Relaxed surfaces of Li2BaSiS4 (I-42m)

Miller indices refer to the conventional cell with roughly a = 6.6 Å, c = 8.2 Å. A slab's termination, or an adsorbate's site, needn't be the most stable one. Unless it was free, the lattice is the bulk crystal's, which may come from another functional.

A (100) slab (4 Ba, 8 Li, 16 S and 4 Si atoms), relaxed in r2SCAN:
32
Lattice="6.6029 0 0 0 8.0782 0 0 0 28.1645" pbc="T T F"
S 5.482 2.662 7.822
S 1.121 5.416 7.822
Si 0 4.039 8.95
Ba 0 0 9.053
Li 3.698 2.536 9.368
Li 2.905 5.542 9.368
S 1.364 2.909 10.24
S 5.238 5.17 10.24
S 4.602 1.194 11.227
S 2 6.884 11.227
Li 0.094 2.045 12.347
Li 6.508 6.033 12.347
Si 3.301 0 12.432
Ba 3.301 4.039 12.537
S 2.117 1.267 13.67
S 4.486 6.811 13.67
S 5.418 2.772 14.495
S 1.185 5.307 14.495
Ba 0 0 15.628
Si 0 4.039 15.733
Li 3.396 1.994 15.818
Li 3.207 6.085 15.818
S 1.301 2.845 16.937
S 5.302 5.233 16.937
S 4.666 1.131 17.924
S 1.937 6.948 17.924
Li 0.396 1.503 18.796
Li 6.207 6.575 18.796
Ba 3.301 4.039 19.112
Si 3.301 0 19.215
S 2.181 1.377 20.343
S 4.422 6.701 20.343

A (110) slab (3 Ba, 6 Li, 12 S and 3 Si atoms), relaxed in r2SCAN:
24
Lattice="6.1736 0 0 -0.8884 6.1094 0 0 0 29.8068" pbc="T T F"
S 1.059 0.916 8.535
Li 5.334 2.143 8.715
Si 0.129 0.078 10.221
S 4.205 0.501 10.196
Ba 2.447 3.257 10.262
S -0.571 4.042 10.258
S 0.945 0.938 12.008
Li 3.245 0.211 12.554
Li 5.627 2.994 12.584
S 3.411 4.095 13.158
S 3.27 1.108 14.903
Si 2.631 3.144 14.903
S 0.501 3.236 14.903
Ba -0.779 6.107 14.903
S 3.411 4.095 16.649
Li 5.627 2.994 17.223
Li 3.245 0.211 17.253
S 0.945 0.938 17.799
Ba 2.447 3.257 19.545
S -0.571 4.042 19.548
Si 0.129 0.078 19.586
S 4.205 0.501 19.611
Li 5.334 2.143 21.092
S 1.059 0.916 21.272

A (101) slab (6 Ba, 12 Li, 24 S and 6 Si atoms), relaxed in r2SCAN:
48
Lattice="6.6029 0 0 0 10.4334 0 0 0 31.1371" pbc="T T F"
Ba 6.578 0.198 8.216
S 5.49 3.003 8.567
S 1.951 8.363 8.712
Li 0.212 6.715 9.353
Li 3.681 2.085 9.882
S 1.282 4.873 10.306
S 4.489 10.188 10.341
Si 0.009 3.199 10.352
Si 3.249 8.41 10.399
S 4.588 6.771 10.497
S 1.284 1.471 10.609
Li 3.34 4.851 11.554
Li 6.576 9.865 11.781
S 5.24 3.261 12.016
S 2.059 8.511 12.185
Ba 6.549 6.25 12.975
Ba 3.238 1.007 13.102
S 2.026 3.992 13.798
S 5.33 9.198 13.852
Li 6.53 2.614 14.227
Li 3.258 7.799 14.292
S 1.164 0.686 15.425
S 4.487 5.893 15.386
Si 3.237 4.172 15.539
Si 6.539 9.376 15.598
S 4.466 2.428 15.713
S 1.185 7.654 15.752
Li 6.559 5.748 16.845
Li 3.228 0.5 16.91
S 2.028 4.349 17.286
S 5.328 9.556 17.339
Ba 6.539 2.107 18.035
Ba 3.247 7.298 18.163
S 5.36 5.036 18.952
S 1.939 10.286 19.122
Li 3.274 3.682 19.356
Li 0.038 8.697 19.583
S 4.585 1.644 20.528
S 1.287 6.776 20.64
Si 6.551 5.137 20.738
S 1.188 3.36 20.796
S 4.583 8.674 20.832
Si 3.311 10.348 20.785
Li 0.379 1.029 21.255
Li 3.513 6.833 21.784
S 5.252 5.185 22.425
S 2.189 0.111 22.57
Ba 3.277 2.916 22.921

A (001) slab (3 Ba, 6 Li, 12 S and 3 Si atoms), relaxed in r2SCAN:
24
Lattice="6.6029 0 0 0 6.6029 0 0 0 27.9174" pbc="T T F"
Li 0 3.301 8.261
S 1.964 2.119 8.677
S 4.639 4.484 8.677
Si 3.301 3.301 9.839
Ba 0 0 10.043
S 4.502 2.054 11.128
S 2.101 4.549 11.128
Li 3.301 0 11.886
Li 0 3.301 11.897
S 1.227 1.234 12.728
S 5.375 5.369 12.728
Si 0 0 13.959
Ba 3.301 3.301 13.959
S 5.375 1.234 15.189
S 1.227 5.369 15.189
Li 3.301 0 16.032
Li 0 3.301 16.021
S 2.101 2.054 16.789
S 4.502 4.549 16.789
Ba 0 0 17.874
Si 3.301 3.301 18.079
S 4.639 2.119 19.241
S 1.964 4.484 19.241
Li 0 3.301 19.657
